Relaxed surfaces of Ag5CdCl8 (I-4)

Miller indices refer to the conventional cell with roughly a = 9.1 Å, c = 8.4 Å. A slab's termination, or an adsorbate's site, needn't be the most stable one. Unless it was free, the lattice is the bulk crystal's, which may come from another functional.

A (213) slab (25 Ag, 5 Cd and 40 Cl atoms), relaxed in r2SCAN+rVV10 with the first 28 atoms held:
70
Lattice="7.3535 0 0 -2.25 18.6879 0 0 0 25.9736" pbc="T T F"
Ag 6.75 4.181 10.828
Cl 4.66 2.607 11.116
Cd 3.073 7.193 11.383
Ag 2.217 10.778 11.411
Cl 4.734 9.134 11.512
Cl 0.731 18.01 11.643
Cl 4.278 18.064 11.682
Ag 5.784 12.966 11.828
Ag 2.832 15.957 11.951
Cl 1.06 8.593 12.109
Cl 1.02 14.255 12.423
Cl 2.221 5.032 12.452
Ag 1.46 1.121 12.564
Cl 5.882 5.95 12.574
Ag -0.604 16.23 13.05
Cl 4.66 14.656 13.337
Cd 5.323 0.554 13.605
Ag 4.467 4.139 13.633
Cl 6.984 2.495 13.734
Cl -0.825 11.425 13.904
Cl 2.981 11.371 13.865
Ag 0.681 6.327 14.05
Ag 5.082 9.318 14.173
Cl 3.31 1.954 14.33
Cl 3.27 7.617 14.644
Cl 2.221 17.081 14.674
Ag 1.46 13.17 14.786
Cl -1.472 17.998 14.795
Cl 5.699 12.589 7.12
Cl 1.915 13.144 7.288
Ag 0.389 11.131 7.496
Cl -0.972 9.035 7.981
Cl 2.509 9.794 8.007
Cl 5.012 18.411 7.995
Ag 4.228 14.297 8.173
Cl 3.755 0.727 8.332
Ag 1.745 7.61 8.586
Ag 4.751 10.762 8.944
Cl 0.463 5.597 8.961
Ag -0.238 17.873 9.199
Cl 4.016 6.073 9.337
Cl 2.618 15.911 9.272
Ag 5.885 1.061 9.48
Cd 1.021 13.962 9.565
Cl -1.088 15.388 9.57
Ag 2.698 3.882 9.848
Cl 0.868 2.159 10.191
Ag -0.727 7.68 10.251
Cl 0.009 11.7 10.287
Cl 3.627 12.622 10.397
Cl -0.313 8.163 15.457
Ag 4.608 16.018 15.684
Ag 1.942 9.819 15.817
Cl -0.317 14.559 15.935
Cd 5.525 12.444 16.056
Ag 0.808 18.481 16.249
Ag 0.232 2.33 16.292
Cl 1.425 4.698 16.31
Cl 5.137 4.788 16.291
Cl 3.492 13.936 16.546
Cl 5.575 0.901 16.816
Cl 4.318 10.382 17.031
Ag 3.752 2.812 17.063
Ag 3.464 6.938 17.09
Cd -0.289 6.265 17.316
Cl 0.377 11.378 17.293
Cl 1.937 1.296 17.913
Ag -0.831 9.367 18.101
Cl 1.452 7.759 18.461
Cl 5.321 7.266 18.879

A (213) slab (40 Ag, 8 Cd and 64 Cl atoms), relaxed in r2SCAN+rVV10 with the first 28 atoms held:
112
Lattice="7.3535 0 0 -2.25 18.6879 0 0 0 32.6385" pbc="T T F"
Ag 5.082 9.318 14.173
Cl 3.31 1.954 14.33
Cl 3.27 7.617 14.644
Cl 2.221 17.081 14.674
Ag 1.46 13.17 14.786
Cl -1.472 17.998 14.795
Ag 1.646 9.591 15.271
Cl -0.444 8.017 15.559
Cd 5.323 12.603 15.827
Ag 4.467 16.188 15.855
Cl -0.37 14.544 15.955
Cl 5.231 4.732 16.087
Cl 1.425 4.786 16.125
Ag 0.681 18.376 16.272
Ag -0.022 2.679 16.394
Cl 3.31 14.003 16.552
Cl 5.52 0.978 16.866
Cl 4.471 10.442 16.895
Ag 3.71 6.531 17.008
Cl 0.778 11.36 17.017
Ag 3.896 2.952 17.493
Cl 1.806 1.378 17.781
Cd 0.22 5.964 18.048
Ag -0.636 9.549 18.076
Cl 1.88 7.905 18.177
Cl 1.425 16.835 18.347
Cl 5.231 16.781 18.308
Ag 2.931 11.737 18.493
Cl 5.592 12.621 7.096
Cl 1.814 13.161 7.375
Ag 0.253 11.193 7.497
Cl 6.175 9.15 7.816
Cl 2.286 9.792 7.912
Cl 4.99 18.325 7.936
Cl 3.8 0.477 8.142
Ag 4.152 14.275 8.24
Ag 1.721 7.613 8.776
Ag 4.499 10.788 8.858
Cl 0.364 5.548 9.012
Ag -0.262 17.791 9.126
Ag 5.853 1.049 9.303
Cl 2.596 15.892 9.353
Cl 3.906 6.231 9.486
Cl -1.141 15.318 9.606
Cd 1.026 13.911 9.743
Ag 2.467 4.041 9.849
Ag 6.378 7.693 9.959
Cl 0.704 2.179 10.086
Cl -0.123 11.672 10.341
Cl 3.467 12.538 10.467
Cl 4.505 2.658 10.66
Ag 6.623 4.19 11.039
Cl 4.714 9.235 11.422
Ag 2.016 10.685 11.58
Cl 0.609 18.021 11.574
Cl 1.08 8.314 11.723
Cl 4.169 18.296 11.781
Cd 3.368 7.108 11.894
Ag 5.655 12.955 11.889
Ag 2.735 16.187 11.999
Cl 0.943 14.369 12.422
Ag 1.482 1.25 12.506
Cl 2.133 4.906 12.489
Cl 5.767 6.058 12.568
Ag -0.973 16.357 12.647
Cl 4.564 14.713 13.311
Ag 4.46 4.1 13.623
Cl 6.982 2.656 13.689
Cl -0.799 11.43 13.919
Cl 3.002 11.372 13.9
Cd 5.553 0.579 14.016
Ag 0.614 6.278 14.065
Ag -0.232 14.884 18.648
Cl 5.551 7.363 18.697
Cl 6.818 3.778 19.137
Cl 5.434 13.047 19.172
Ag 3.808 18.613 19.216
Cl 3.102 4.712 19.285
Ag 3.689 15.015 19.504
Cl 1.599 13.468 19.755
Ag 1.752 2.819 20.25
Cl 4.304 1.334 20.397
Cl -0.11 10.078 20.611
Ag 5.294 5.155 20.66
Cl 3.548 10.275 20.661
Cd 0.677 17.859 20.774
Cl 0.645 0.602 20.912
Ag 1.953 8.295 20.899
Cl 0.269 6.462 21.335
Cl -0.623 15.756 21.529
Cl 3.042 16.657 21.522
Ag 5.902 11.985 21.588
Cl 3.996 6.939 21.992
Ag 1.728 14.606 22.274
Ag 6.241 8.563 22.628
Cl 4.045 13.347 22.674
Ag 5.075 1.148 22.95
Cl 2.331 3.565 22.868
Cd 2.621 11.174 22.892
Cl 6.017 3.579 22.998
Ag -2.056 17.245 22.952
Cl 0.534 12.615 23.255
Cl 0.731 18.441 23.419
Ag 1.006 1.545 23.603
Ag 0.663 5.579 23.736
Cl 1.359 9.112 23.767
Cd 4.215 5.113 23.872
Cl 4.765 10.217 24.12
Cl 6.651 0.078 24.694
Ag 3.586 8.116 24.775
Cl 5.976 6.681 24.933
Cl 2.494 5.946 25.542

A (321) slab (25 Ag, 5 Cd and 40 Cl atoms), relaxed in r2SCAN+rVV10 with the first 28 atoms held:
70
Lattice="7.3535 0 0 3.8964 18.0165 0 0 0 27.932" pbc="T T F"
Cl 1.624 3.224 11.809
Cl 7.325 12.281 11.923
Cd 5.323 17.954 11.926
Cl 5.263 4.192 12.054
Ag 8.813 17.021 12.656
Cl 3.632 12.551 12.808
Ag 5.784 14.069 12.938
Cl 6.767 0.883 13.187
Ag 5.071 6.926 13.153
Cl 5.835 9.444 13.336
Cl 9.382 9.491 13.382
Ag 3.435 3.038 13.565
Ag 7.353 4.166 13.654
Cl 3.087 0.383 13.819
Cl 8.374 14.867 14.113
Cl 2.825 5.908 14.228
Cd 8.177 11.581 14.23
Cl 4.66 15.835 14.359
Ag 4.313 10.647 14.96
Cl 6.485 6.178 15.112
Ag 8.638 7.696 15.243
Ag 0.571 0.553 15.458
Cl 6.163 12.526 15.492
Cl 1.335 3.07 15.641
Cl 4.882 3.117 15.687
Ag 10.185 14.681 15.869
Ag 6.75 15.809 15.958
Cl 9.837 12.026 16.123
Cl 7.47 17.161 7.404
Cl 5.167 7.398 7.481
Cl 10.631 15.337 7.615
Ag 5.363 16.338 8.303
Cl 3.55 4.455 8.556
Ag 3.945 9.049 8.725
Cl 7.251 4.284 8.767
Ag 9.236 16.786 9.004
Ag 2.799 2.246 9.294
Cl 0.808 0.688 9.533
Cd 5.503 5.958 9.517
Cl 6.157 10.056 9.591
Cl 2.398 10.595 9.746
Ag 1.817 5.505 10.078
Cl 4.644 0.782 10.331
Ag 6.529 2.517 10.593
Cl 3.661 7.165 10.96
Cl 6.567 15.912 11.041
Cl 10.503 15.92 10.967
Cl 7.35 6.859 11.228
Ag 7.962 9.435 11.197
Ag 4.43 10.596 11.388
Ag 9.177 13.909 11.478
Ag 3.859 1.011 16.536
Cd 3.286 5.071 16.581
Cl 3.685 8.531 16.625
Cl 7.289 9.415 16.666
Cl 9.718 17.368 16.819
Ag 6.953 4.271 17.143
Ag 6.004 7.452 17.509
Cl 5.84 17.821 17.484
Ag 7.355 11.9 17.671
Cl 1.415 5.963 17.959
Cl 4.237 14.494 18.032
Cl 7.846 14.489 18.025
Ag 2.351 9.772 18.215
Cl 4.998 5.329 18.46
Cd 9.832 16.156 19.086
Ag 6.07 15.685 19.368
Cl 8.419 11.105 19.732
Cl 7.932 16.832 20.53
Cl 4.281 16.638 20.742

A (321) slab (40 Ag, 8 Cd and 64 Cl atoms), relaxed in r2SCAN+rVV10 with the first 26 atoms held:
112
Lattice="7.3535 0 0 3.8964 18.0165 0 0 0 34.8452" pbc="T T F"
Ag 0.571 0.553 15.458
Cl 6.163 12.526 15.492
Cl 1.335 3.07 15.641
Cl 4.882 3.117 15.687
Ag 10.185 14.681 15.869
Ag 6.75 15.809 15.958
Cl 9.837 12.026 16.123
Cl 3.874 8.494 16.418
Cd 3.677 5.207 16.535
Cl 9.575 17.551 16.532
Cl 7.513 9.462 16.663
Ag 7.167 4.274 17.264
Cl 5.882 17.821 17.417
Ag 4.138 1.323 17.547
Cl 1.663 6.152 17.796
Ag 7.321 12.196 17.762
Cl 8.085 14.713 17.945
Cl 4.278 14.761 17.991
Ag 5.685 8.307 18.174
Ag 2.25 9.436 18.263
Cl 5.337 5.652 18.428
Cl 6.727 2.12 18.722
Cl 5.075 11.177 18.836
Cd 10.427 16.851 18.839
Cl 3.013 3.088 18.968
Ag 6.563 15.917 19.569
Cl 9.064 16.501 7.08
Cl 5.097 16.266 7.28
Cl 5.059 7.328 7.417
Ag 10.763 17.449 8.49
Cl 7.182 4.251 8.624
Ag 7.155 16.582 8.566
Cl 3.403 4.2 8.701
Ag 4.044 9.038 8.758
Cd 5.318 5.786 9.377
Cl 6.321 10.091 9.456
Cl 5.052 0.69 9.746
Cl 1.379 0.685 9.782
Cl 2.537 10.61 9.785
Ag 1.65 5.575 9.886
Ag 6.821 2.453 10.535
Ag 3.309 2.337 10.61
Cl 10.739 15.799 10.812
Cl 3.528 7.082 10.863
Cl 6.901 15.671 10.973
Cl 7.149 6.859 11.059
Ag 8.051 9.419 11.141
Ag 4.743 10.879 11.192
Ag 9.308 13.983 11.725
Cl 1.435 3.616 11.901
Cl 5.128 3.968 11.909
Cl 7.59 12.187 12.096
Cd 5.126 17.305 12.056
Ag 8.896 17.089 12.306
Cl 3.834 12.525 12.813
Ag 5.063 6.938 12.945
Ag 6.006 13.994 13.03
Cl 6.791 0.863 13.122
Cl 2.078 9.317 13.329
Cl 5.878 9.463 13.299
Cl 3.073 0.467 13.401
Ag 3.269 3.094 13.648
Ag 6.971 3.945 13.805
Cl 8.427 15.091 14.113
Cl 2.946 5.893 14.214
Cl 4.703 15.83 14.299
Cd 7.995 11.087 14.459
Ag 4.258 10.622 14.89
Cl 6.47 6.217 14.979
Ag 8.651 7.598 15.244
Cl 8.773 11.451 19.731
Ag 3.604 12.957 19.864
Ag 2.675 5.704 20.081
Cl 3.453 8.185 20.208
Cl 8.449 17.822 20.193
Cl 7.057 8.495 20.357
Ag 1.263 1.92 20.455
Ag 5.233 2.867 20.67
Cl 4.758 17.33 20.714
Cd 6.394 10.954 21.008
Cl 7.81 4.641 21.236
Cl 6.325 13.734 21.18
Cl 9.895 14.718 21.294
Cl 4.263 4.967 21.897
Ag 6.209 6.719 22.034
Ag 2.268 9.32 22.102
Cl 4.133 11.352 22.397
Ag 9.027 17.12 22.54
Cl 2.483 1.905 22.803
Cl 6.291 1.848 23.047
Ag 8.335 13.553 22.951
Ag 4.611 14.486 23.018
Cl 7.817 10.875 23.121
Ag 4.939 17.955 23.427
Cl 8.696 7.181 23.5
Cd 8.029 3.868 23.627
Cl 4.851 8.281 23.739
Cl 6.913 16.138 23.905
Ag 4.401 3.195 24.144
Ag 3.685 6.162 24.37
Cl 10.605 16.412 24.387
Ag 5.229 10.734 24.55
Cl 6.184 4.931 25.006
Ag 7.423 8.483 25.081
Cl 2.411 4.205 25.444
Cl 4.972 13.163 25.358
Cl 8.746 13.242 25.458
Cd 7.016 15.01 26.211
Ag 3.255 14.582 26.53
Cl 6.336 9.991 26.59
Cl 5.124 15.709 27.642
Cl 8.849 15.83 27.72

A (121) slab (15 Ag, 3 Cd and 24 Cl atoms), relaxed in r2SCAN+rVV10 with the first 14 atoms held:
42
Lattice="7.3535 0 0 0.6035 11.869 0 0 0 23.9536" pbc="T T F"
Cl 4.266 3.813 10.698
Cl 0.587 4.618 10.707
Cl 7.575 10.149 10.895
Cl 3.769 10.155 10.961
Ag 0.966 7.573 11.117
Ag 4.5 0.519 11.362
Cd 5.927 5.002 12.236
Cl 6.59 1.778 12.349
Ag 1.668 11.746 12.294
Cl 3.118 6.718 12.378
Ag 2.437 3.847 12.501
Ag 4.533 8.711 13.032
Cl 6.779 7.235 13.146
Cl 2.876 1.359 13.256
Cl 7.376 9.941 7.335
Cl 3.896 10.103 7.33
Cl 5.633 4.216 7.389
Cl 1.949 4.255 7.36
Ag 3.552 2.554 8.133
Ag 7.44 5.872 8.13
Ag 3.813 5.672 8.646
Cl 2.005 7.455 8.805
Cd 1.952 10.442 8.813
Cl 5.245 0.923 8.872
Ag 5.633 9.896 9.111
Ag 7.023 2.745 9.165
Cl 1.667 1.114 9.402
Cl 5.712 7.136 9.587
Cl 2.127 9.773 13.972
Cl 5.811 10.707 13.953
Cl 4.86 4.449 14.517
Ag 5.452 1.651 14.573
Cl 1.062 4.239 14.61
Ag 2.671 7.014 14.913
Ag 0.918 1.911 15.336
Ag 6.433 6.044 15.648
Ag 7.294 9.555 15.677
Cd 3.708 10.826 15.767
Cl 4.524 8.453 16.299
Cl 1.394 11.735 16.634
Cl 4.331 0.946 16.654
Cl 0.842 7.414 16.687

A (411) slab (30 Ag, 6 Cd and 48 Cl atoms), relaxed in r2SCAN+rVV10 with the first 33 atoms held:
84
Lattice="11.8843 0 0 -5.1953 12.6271 0 0 0 27.868" pbc="T T F"
Ag -2.349 8.25 11.319
Cl 9.586 1.961 11.658
Cl 1.737 11.975 11.769
Cl -1.674 5.709 11.89
Ag 1.297 6.177 11.928
Ag 8.183 4.147 12.114
Ag 5.5 7.427 12.175
Cl -4.688 12.587 12.286
Cd 4.923 11.421 12.393
Cl 3.831 5.507 12.53
Cl 6.121 2.875 12.841
Cl 3.651 9.254 12.865
Ag 0.373 10.029 12.901
Cl 0.756 3.621 13.303
Ag 3.219 2.679 13.354
Cl -1.924 9.017 13.692
Cl 7.305 6.404 13.803
Cl 3.895 0.139 13.924
Ag 6.866 0.607 13.962
Ag -3.328 11.203 14.148
Ag 11.069 1.857 14.209
Cl 0.881 7.017 14.32
Cd -1.392 5.851 14.427
Cl 4.205 12.563 14.565
Cl 9.22 3.684 14.9
Ag 5.942 4.458 14.936
Cl 6.494 9.931 14.875
Cl 1.129 10.677 15.338
Ag 3.593 9.736 15.388
Cl 3.644 3.447 15.727
Cl 0.99 0.834 15.838
Ag 7.239 7.663 15.997
Ag 2.241 5.633 16.183
Cl 0.342 7.863 7.135
Cl -3.46 10.581 7.418
Cl 3.869 4.661 8.066
Cl 0.817 11.242 8.13
Cd -1.192 9.672 8.241
Ag 2.271 2.832 8.285
Ag 2.327 6.848 8.39
Cl 0.452 1.284 8.591
Ag 6.697 9.177 8.731
Cl -2.765 7.62 8.881
Cl 6.319 2.262 9.02
Ag -0.622 6.393 9.152
Cl 4.41 8.116 9.156
Ag 2.57 9.919 9.597
Ag 8.16 0.818 9.758
Cl 4.677 11.573 9.806
Ag -4.171 11.679 9.796
Cl 0.971 4.691 9.865
Ag 5.017 0.263 9.971
Cd 4.89 4.094 10.419
Cl 6.811 5.645 10.416
Cl -1.724 10.92 10.565
Cl 0.753 8.444 10.792
Cl 3.3 2.08 10.866
Ag 0.181 2.398 10.961
Cl 6.972 9.331 11.4
Cl 4.301 7.156 16.021
Cl 6.431 1.486 16.308
Ag -0.502 8.881 16.261
Cl -2.206 6.93 16.563
Cd -0.723 12.474 16.6
Ag 6.02 11.857 16.741
Cl 0.149 4.337 16.803
Cl -2.335 10.642 16.904
Cl 6.905 4.749 17.422
Ag 9.354 3.886 17.465
Ag 1.713 2.629 17.643
Cl 4.232 10.457 17.746
Cl 10.123 1.378 17.929
Cl 1.12 7.748 17.976
Ag 5.114 3.213 18.1
Ag 7.988 0.245 18.195
Cl 6.943 8.241 18.398
Cl 3.565 1.319 18.638
Cd 4.692 7.259 18.616
Ag -0.543 6.197 18.839
Cl 0.774 11.636 18.887
Cl 3.51 5.059 18.954
Ag 2.21 9.763 19.421
Cl 9.783 4.635 19.763
Cl 3.704 8.329 20.643

A (100) slab (15 Ag, 3 Cd and 24 Cl atoms), relaxed in r2SCAN+rVV10 with the first 14 atoms held:
42
Lattice="8.1351 0 0 0 8.6635 0 0 0 26.2167" pbc="T T F"
Cl 3.385 6.843 11.532
Cl 6.832 6.232 11.628
Cd 6.101 0 11.928
Ag 4.068 4.332 11.928
Cl 6.832 2.432 12.227
Cl 3.385 1.821 12.324
Ag 1.041 2.096 13.502
Cl 0.683 8.268 13.748
Cl 1.303 4.631 13.828
Ag 3.026 7.089 14.024
Ag 7.094 5.906 14.163
Cl 4.75 4.728 14.439
Cl 5.371 8.364 14.36
Ag 5.109 2.236 14.685
Cl 7.599 2.899 7.272
Cl 2.822 2 7.361
Cl 3.196 6.149 7.389
Cd 1.471 4.32 7.709
Ag 1.85 8.308 7.915
Cl 7.938 6.489 8.011
Ag 5.438 6.383 8.984
Cl 5.295 0.224 9.513
Cl 5.096 3.952 9.565
Ag 7.21 2.56 9.698
Ag 3.172 1.866 9.833
Cl 0.668 0.55 10.17
Cl 1.468 4.113 10.29
Ag 1.088 6.688 10.406
Cl 7.546 2.367 15.704
Cl 2.834 1.916 15.977
Cd 2.285 4.321 16.409
Ag 0.036 0.037 16.538
Cl 2.514 6.901 16.474
Cl 7.107 6.307 16.64
Ag 6.331 3.398 17.623
Ag 4.876 7.04 17.778
Cl 5.588 0.753 18.33
Cl 4.27 4.575 18.304
Ag 3.163 0.684 18.403
Cl 0.765 4.024 18.519
Ag 0.802 6.449 18.784
Cl 0.905 0.181 19.149

A (210) slab (30 Ag, 6 Cd and 48 Cl atoms), relaxed in r2SCAN+rVV10 with the first 34 atoms held:
84
Lattice="8.1351 0 0 0 19.3722 0 0 0 28.7045" pbc="T T F"
Cl 7.452 17.567 11.906
Ag 3.026 13.09 12.088
Cl 2.765 17.063 12.266
Cl 6.832 8.121 12.564
Ag 7.094 12.094 12.742
Ag 1.041 3.233 12.913
Cl 3.385 7.617 12.924
Cl 1.303 10.804 13.012
Cl 4.75 0.46 13.252
Cd 6.101 5.812 13.384
Ag 0 15.498 13.384
Cl 4.75 11.163 13.515
Cl 1.303 0.82 13.756
Cl 3.385 4.006 13.844
Ag 1.041 8.391 13.854
Ag 7.094 18.901 14.025
Cl 6.832 3.502 14.203
Cl 2.765 13.933 14.501
Ag 3.026 17.906 14.679
Ag 5.109 9.044 14.85
Cl 7.452 13.429 14.861
Cl 5.371 16.615 14.949
Cl 0.683 6.272 15.189
Ag 4.068 1.937 15.321
Cd 2.034 11.623 15.321
Cl 0.683 16.975 15.453
Cl 5.371 6.631 15.693
Cl 7.452 9.818 15.781
Ag 5.109 14.202 15.792
Ag 3.026 5.341 15.963
Cl 2.765 9.314 16.14
Cl 6.832 0.372 16.438
Ag 7.094 4.345 16.616
Cl 3.385 19.241 16.798
Cl 5.669 12.663 7.466
Cl 8.047 6.075 8.21
Ag 5.159 10.602 8.613
Cl 6.919 15.937 8.697
Cl 1.348 18.775 9.199
Ag 7.823 4.014 9.416
Cl 4.986 8.314 9.365
Cd 6.688 13.591 9.562
Ag 7.043 19.003 9.605
Cl 4.594 18.898 9.658
Ag 1.036 16.434 10.042
Cl 3.239 11.587 10.092
Ag 7.166 7.193 10.196
Cl 7.16 11.224 10.389
Cl 7.39 2.026 10.722
Cl 2.718 2.544 10.675
Ag 5.115 16.729 10.845
Cl 5.342 5.094 11.012
Cl 0.854 14.189 11.146
Cd 2.565 0.141 11.44
Ag 2.927 5.465 11.394
Ag 4.057 9.586 11.45
Cl 0.512 5.483 11.737
Cl 5.373 14.352 11.681
Ag 5.112 2.566 11.8
Ag 1.045 14.869 16.905
Cl 1.306 3.083 17.023
Cl 4.579 11.952 16.967
Ag 8.125 7.849 17.254
Ag 6.995 11.97 17.31
Cd 6.633 17.294 17.265
Cl 4.922 3.246 17.559
Cl 1.274 12.341 17.692
Ag 1.048 0.706 17.86
Cl 6.785 14.891 18.029
Cl 3.322 15.409 17.982
Cl 3.093 6.211 18.315
Ag 3.098 10.242 18.508
Cl 7.307 5.848 18.613
Ag 5.104 1.001 18.662
Cl 0.526 17.909 19.046
Cd 2.62 3.844 19.142
Ag 2.975 17.804 19.1
Cl 0.918 9.121 19.339
Ag 3.756 13.421 19.289
Cl 5.415 18.032 19.505
Cl 2.851 1.498 20.008
Ag 1.091 6.833 20.092
Cl 3.979 11.36 20.494
Cl 1.601 4.772 21.238

A (332) slab (30 Ag, 6 Cd and 48 Cl atoms), relaxed in r2SCAN+rVV10 with the first 34 atoms held:
84
Lattice="12.2521 0 0 0 13.6541 0 0 0 26.0859" pbc="T T F"
Cl 4.07 7.851 10.85
Cl 4.995 0.976 10.861
Ag 9.558 9.853 10.995
Ag 11.785 3.026 11.105
Cl 10.697 7.46 11.454
Cl 10.756 0.646 11.586
Cl 1.496 5.185 11.562
Cl 7.258 5.964 11.731
Cl 7.681 12.111 11.651
Cl 2.056 12.828 11.698
Ag 6.594 3.357 11.765
Ag 2.694 10.273 11.831
Cd 3.063 2.305 11.88
Ag 6.126 9.132 11.88
Cl 10.196 4.216 12.675
Cl 11.121 10.994 12.686
Ag 3.432 6.218 12.82
Ag 5.659 13.045 12.93
Cl 4.571 3.825 13.279
Cl 7.622 1.55 13.387
Cl 4.63 10.665 13.411
Cl 1.555 8.475 13.476
Cl 8.182 9.193 13.523
Cl 1.132 2.329 13.556
Ag 0.467 13.376 13.59
Ag 0 5.497 13.705
Ag 8.82 6.638 13.656
Cd 9.189 12.324 13.705
Cl 4.07 0.581 14.5
Cl 4.995 7.359 14.51
Ag 9.558 2.583 14.645
Ag 11.785 9.41 14.755
Cl 10.697 0.19 15.103
Cl 10.756 7.029 15.236
Cl 3.992 2.012 7.302
Cl 4.623 8.536 7.265
Cl 1.789 12.045 7.923
Cl 7.696 6.023 8.006
Cl 7.143 0.088 8.084
Cl 1.91 6.369 8.064
Ag 2.57 4.026 8.414
Cd 3.039 9.873 8.479
Ag 6.06 2.445 8.571
Ag 7.304 11.399 8.889
Ag 3.583 13.617 8.871
Cl 10.122 11.653 9.035
Cl 11.218 4.76 9.089
Ag 5.677 6.944 9.126
Cl 4.914 4.488 9.635
Cl 7.563 9.028 9.64
Ag 8.994 0.267 9.845
Cl 1.557 2.08 9.829
Cl 8.249 2.832 9.811
Ag 0.294 6.887 9.819
Cl 4.756 11.332 9.757
Cd 9.071 5.537 10.049
Cl 1.013 9.362 9.977
Ag 0.13 12.214 10.083
Cl 7.763 4.698 15.098
Ag 6.229 2.212 15.399
Ag 6.541 9.691 15.372
Cl 2.146 5.491 15.492
Cl 1.265 11.48 15.453
Cl 7.324 12.41 15.511
Ag 2.542 2.713 15.729
Cd 2.915 8.422 15.655
Ag 3.824 12.069 15.693
Ag 5.319 5.401 16.104
Cl 11.304 3.781 16.159
Cl 10.091 10.387 16.44
Ag 8.73 8.397 16.793
Cl 4.572 9.979 16.938
Cl 4.67 3.207 17.093
Ag 0.274 5.955 17.126
Ag 12.247 12.486 17.322
Ag 8.996 12.851 17.292
Cl 1.261 1.2 17.389
Cd 8.97 4.874 17.365
Cl 1.244 8.319 17.453
Ag 11.021 1.675 17.671
Cl 8.506 2.379 17.712
Cl 7.183 6.785 17.726
Cl 10.651 5.991 18.789
Cl 10.627 13.167 19.098

A (321) slab (25 Ag, 5 Cd and 40 Cl atoms), relaxed in r2SCAN+rVV10 with the first 33 atoms held:
70
Lattice="7.3535 0 0 3.8964 18.0165 0 0 0 29.1114" pbc="T T F"
Cl 8.374 14.867 11.695
Cl 2.825 5.908 11.809
Cd 8.177 11.581 11.811
Cl 4.66 15.835 11.94
Ag 4.313 10.647 12.541
Cl 6.485 6.178 12.694
Ag 8.638 7.696 12.824
Ag 0.571 0.553 13.039
Cl 6.163 12.526 13.073
Cl 1.335 3.07 13.222
Cl 4.882 3.117 13.268
Ag 10.185 14.681 13.451
Ag 6.75 15.809 13.54
Cl 9.837 12.026 13.704
Cl 3.874 8.494 13.999
Cd 3.677 5.207 14.116
Cl 9.575 17.551 14.113
Cl 7.513 9.462 14.244
Ag 7.167 4.274 14.846
Cl 5.882 17.821 14.998
Ag 4.138 1.323 15.128
Ag 7.321 12.196 15.343
Cl 1.663 6.152 15.378
Cl 8.085 14.713 15.526
Cl 4.278 14.761 15.573
Ag 5.685 8.307 15.755
Ag 2.25 9.436 15.844
Cl 5.337 5.652 16.009
Cl 6.727 2.12 16.303
Cl 5.075 11.177 16.418
Cd 10.427 16.851 16.42
Cl 3.013 3.088 16.549
Cl 8.735 11.448 17.303
Cl 0.306 0.988 7.225
Ag 6.663 2.788 8.473
Cl 5.376 15.565 8.492
Cd 5.025 17.846 9.262
Cl 1.618 3.607 9.43
Cl 5.24 4.34 9.63
Cl 7.369 12.43 9.609
Ag 5.962 14.195 10.551
Cl 6.689 0.979 10.777
Cl 2.888 0.542 10.936
Cl 5.984 9.604 10.951
Ag 3.447 3.147 11.083
Cl 2.223 9.592 11.083
Ag 7.321 4.287 11.24
Ag 8.952 17.214 11.312
Ag 4.625 7.638 11.391
Ag 6.562 15.921 17.146
Ag 3.584 12.992 17.58
Ag 2.817 5.746 17.715
Cl 8.448 17.781 17.761
Cl 3.507 8.238 17.937
Cl 7.081 8.286 17.949
Ag 0.924 2.9 18.111
Cl 4.781 17.451 18.21
Ag 4.661 3.033 18.423
Cd 5.477 10.112 18.741
Cl 5.892 13.963 18.899
Cl 9.606 14.721 18.983
Ag 9.069 9.496 19.282
Cl 2.405 4.218 19.636
Ag 8.175 12.812 19.608
Cl 6.505 2.393 19.869
Ag 9.862 17.79 19.86
Cl 3.624 11.097 20.079
Ag 4.522 15.415 20.314
Cl 7.213 10.704 20.583
Cl 10.847 16.903 21.895
